Relaxed structures: Fm-3m GeTe(100) on P-3m1 CaZn2As2(0001)

5 cells of GeTe(100) on 6 of CaZn2As2(0001), with [011] along [11-20]; the film is strained by +2.2% and −1.7% in the plane and +0.2% along its normal. The learned potential PET-MAD placed the film on the substrate, for up to three pairs of terminations. DFT then relaxed up to 6 Å on each side of the interface, with the rest of the substrate held and the rest of the film rigid, and the same atoms of each slab alone.

The interface (48 As, 24 Ca, 40 Ge, 40 Te and 48 Zn atoms), relaxed in r2SCAN+rVV10:
200
Lattice="4.1336 0 0 0 21.4787 0 0 0 64" pbc="T T F"
Zn 2.067 1.195 7.383
Zn 0 4.774 7.383
Zn 2.067 8.354 7.383
Zn 0 11.934 7.383
Zn 2.067 15.514 7.383
Zn 0 19.093 7.383
As 4.131 2.387 7.757
As 2.064 5.967 7.757
As 4.131 9.547 7.757
As 2.064 13.127 7.757
As 4.131 16.706 7.757
As 2.064 20.286 7.757
Ca 0.002 0.005 9.697
Ca 2.069 3.585 9.697
Ca 0.002 7.164 9.697
Ca 2.069 10.744 9.697
Ca 0.002 14.324 9.697
Ca 2.069 17.904 9.697
As 2.067 1.194 11.497
As 0 4.773 11.497
As 2.067 8.353 11.497
As 0 11.933 11.497
As 2.067 15.513 11.497
As 0 19.092 11.497
Zn 0 2.386 12.265
Zn 2.067 5.966 12.265
Zn 0 9.546 12.265
Zn 2.067 13.126 12.265
Zn 0 16.706 12.265
Zn 2.067 20.285 12.265
Zn 2.067 1.193 14.079
Zn 0 4.773 14.079
Zn 2.067 8.353 14.079
Zn 0 11.933 14.079
Zn 2.067 15.512 14.079
Zn 0 19.092 14.079
As 0 2.386 14.851
As 2.067 5.966 14.851
As 0 9.546 14.851
As 2.067 13.126 14.851
As 0 16.706 14.851
As 2.067 20.285 14.851
Ca 0 0 16.653
Ca 2.067 3.58 16.653
Ca 0 7.16 16.653
Ca 2.067 10.739 16.653
Ca 0 14.319 16.653
Ca 2.067 17.899 16.653
As 2.067 1.193 18.455
As 0 4.773 18.455
As 2.067 8.353 18.455
As 0 11.933 18.455
As 2.067 15.512 18.455
As 0 19.092 18.455
Zn 0 2.386 19.227
Zn 2.067 5.966 19.227
Zn 0 9.546 19.227
Zn 2.067 13.126 19.227
Zn 0 16.706 19.227
Zn 2.067 20.285 19.227
Zn 2.067 1.193 21.042
Zn 0 4.773 21.042
Zn 2.067 8.353 21.042
Zn 0 11.933 21.042
Zn 2.067 15.512 21.042
Zn 0 19.092 21.042
As 0 2.386 21.814
As 2.067 5.966 21.814
As 0 9.546 21.814
As 2.067 13.126 21.814
As 0 16.706 21.814
As 2.067 20.285 21.814
Ca 0 0 23.616
Ca 2.067 3.58 23.616
Ca 0 7.16 23.616
Ca 2.067 10.739 23.616
Ca 0 14.319 23.616
Ca 2.067 17.899 23.616
As 2.067 1.193 25.418
As 0 4.773 25.418
As 2.067 8.353 25.418
As 0 11.933 25.418
As 2.067 15.512 25.418
As 0 19.092 25.418
Zn 0 2.386 26.19
Zn 2.067 5.966 26.19
Zn 0 9.546 26.19
Zn 2.067 13.126 26.19
Zn 0 16.706 26.19
Zn 2.067 20.285 26.19
Zn 2.067 1.193 28.005
Zn 0 4.773 28.005
Zn 2.067 8.353 28.005
Zn 0 11.933 28.005
Zn 2.067 15.512 28.005
Zn 0 19.092 28.005
As 4.133 2.387 28.735
As 2.067 5.973 28.728
As 4.133 9.559 28.778
As 2.065 13.123 28.805
As 4.133 16.709 28.793
As 2.066 20.278 28.802
Ca 4.129 0.084 30.547
Ca 2.063 3.629 30.503
Ca 0 7.138 30.523
Ca 2.063 10.718 30.633
Ca 4.128 14.312 30.622
Ca 2.063 17.896 30.604
As 2.063 1.312 32.338
As 4.128 4.798 32.297
As 2.068 8.28 32.359
As 2.059 15.556 32.401
As 4.12 11.883 32.715
As 4.122 19.14 32.724
Zn 0.001 9.414 32.941
Zn 2.056 20.45 32.865
Zn 4.129 2.492 32.954
Zn 2.061 5.899 33.005
Zn 2.052 13.19 33.14
Zn 4.126 16.641 33.164
Ge 4.103 19.776 35.458
Ge 4.099 11.461 35.57
Ge 4.092 2.522 35.738
Te 2.032 5.244 35.723
Ge 4.097 15.616 35.737
Ge 4.096 7.122 35.834
Te 2.03 9.586 35.758
Te 2.032 13.763 35.835
Te 2.035 17.984 35.831
Te 2.027 0.66 35.91
Te 4.098 3.056 38.482
Te 4.099 15.941 38.532
Ge 2.031 5.038 38.605
Te 4.097 7.407 38.597
Ge 2.028 9.431 38.577
Ge 2.032 17.945 38.607
Ge 2.03 0.609 38.68
Te 4.098 11.673 38.738
Te 4.098 20.188 38.749
Ge 2.031 13.596 38.769
Te 2.029 0.914 41.7
Ge 4.096 3.062 41.7
Te 2.029 5.21 41.7
Ge 4.096 7.357 41.7
Te 2.029 9.505 41.7
Ge 4.096 11.653 41.7
Te 2.029 13.801 41.7
Ge 4.096 15.949 41.7
Te 2.029 18.097 41.7
Ge 4.096 20.245 41.7
Ge 2.029 0.914 44.677
Te 4.096 3.062 44.677
Ge 2.029 5.21 44.677
Te 4.096 7.357 44.677
Ge 2.029 9.505 44.677
Te 4.096 11.653 44.677
Ge 2.029 13.801 44.677
Te 4.096 15.949 44.677
Ge 2.029 18.097 44.677
Te 4.096 20.245 44.677
Te 2.029 0.914 47.655
Ge 4.096 3.062 47.655
Te 2.029 5.21 47.655
Ge 4.096 7.357 47.655
Te 2.029 9.505 47.655
Ge 4.096 11.653 47.655
Te 2.029 13.801 47.655
Ge 4.096 15.949 47.655
Te 2.029 18.097 47.655
Ge 4.096 20.245 47.655
Ge 2.029 0.914 50.633
Te 4.096 3.062 50.633
Ge 2.029 5.21 50.633
Te 4.096 7.357 50.633
Ge 2.029 9.505 50.633
Te 4.096 11.653 50.633
Ge 2.029 13.801 50.633
Te 4.096 15.949 50.633
Ge 2.029 18.097 50.633
Te 4.096 20.245 50.633
Te 2.027 0.805 53.662
Te 2.027 5.1 53.662
Te 2.027 9.396 53.662
Te 2.027 13.692 53.662
Te 2.027 17.988 53.662
Ge 4.092 3.175 53.768
Ge 4.092 7.471 53.768
Ge 4.092 11.766 53.768
Ge 4.092 16.062 53.768
Ge 4.092 20.358 53.768
Ge 2.031 1.093 56.445
Ge 2.031 5.389 56.445
Ge 2.031 9.685 56.445
Ge 2.031 13.98 56.445
Ge 2.031 18.276 56.445
Te 4.098 2.926 56.61
Te 4.098 7.222 56.61
Te 4.098 11.518 56.61
Te 4.098 15.813 56.61
Te 4.098 20.109 56.61

The strained slab of Fm-3m GeTe(100) alone (40 Ge and 40 Te atoms), relaxed in r2SCAN+rVV10:
80
Lattice="4.1336 0 0 0 21.4787 0 0 0 34.56" pbc="T T F"
Te 2.001 0.833 6.837
Te 2.002 5.128 6.836
Te 2.002 9.424 6.837
Te 2.002 13.72 6.837
Te 2.002 18.016 6.837
Ge 4.068 3.249 7.038
Ge 4.068 7.545 7.038
Ge 4.068 11.841 7.038
Ge 4.068 16.137 7.038
Ge 4.068 20.433 7.038
Ge 2.001 1.031 9.658
Ge 2.001 5.327 9.657
Ge 2.001 9.623 9.658
Ge 2.001 13.919 9.657
Ge 2.001 18.214 9.658
Te 4.069 2.997 9.785
Te 4.069 7.293 9.786
Te 4.069 11.589 9.785
Te 4.069 15.884 9.785
Te 4.069 20.18 9.786
Te 2.003 0.915 12.816
Ge 4.07 3.063 12.816
Te 2.003 5.211 12.816
Ge 4.07 7.359 12.816
Te 2.003 9.507 12.816
Ge 4.07 11.655 12.816
Te 2.003 13.803 12.816
Ge 4.07 15.951 12.816
Te 2.003 18.099 12.816
Ge 4.07 20.246 12.816
Ge 2.003 0.915 15.794
Te 4.07 3.063 15.794
Ge 2.003 5.211 15.794
Te 4.07 7.359 15.794
Ge 2.003 9.507 15.794
Te 4.07 11.655 15.794
Ge 2.003 13.803 15.794
Te 4.07 15.951 15.794
Ge 2.003 18.099 15.794
Te 4.07 20.246 15.794
Te 2.003 0.915 18.772
Ge 4.07 3.063 18.772
Te 2.003 5.211 18.772
Ge 4.07 7.359 18.772
Te 2.003 9.507 18.772
Ge 4.07 11.655 18.772
Te 2.003 13.803 18.772
Ge 4.07 15.951 18.772
Te 2.003 18.099 18.772
Ge 4.07 20.246 18.772
Ge 2.003 0.915 21.75
Te 4.07 3.063 21.75
Ge 2.003 5.211 21.75
Te 4.07 7.359 21.75
Ge 2.003 9.507 21.75
Te 4.07 11.655 21.75
Ge 2.003 13.803 21.75
Te 4.07 15.951 21.75
Ge 2.003 18.099 21.75
Te 4.07 20.246 21.75
Te 2.001 0.806 24.779
Te 2.001 5.102 24.779
Te 2.001 9.398 24.779
Te 2.001 13.693 24.779
Te 2.001 17.989 24.779
Ge 4.066 3.176 24.885
Ge 4.066 7.472 24.885
Ge 4.066 11.768 24.885
Ge 4.066 16.064 24.885
Ge 4.066 20.359 24.885
Ge 2.005 1.095 27.562
Ge 2.005 5.391 27.562
Ge 2.005 9.686 27.562
Ge 2.005 13.982 27.562
Ge 2.005 18.278 27.562
Te 4.072 2.928 27.727
Te 4.072 7.223 27.727
Te 4.072 11.519 27.727
Te 4.072 15.815 27.727
Te 4.072 20.111 27.727
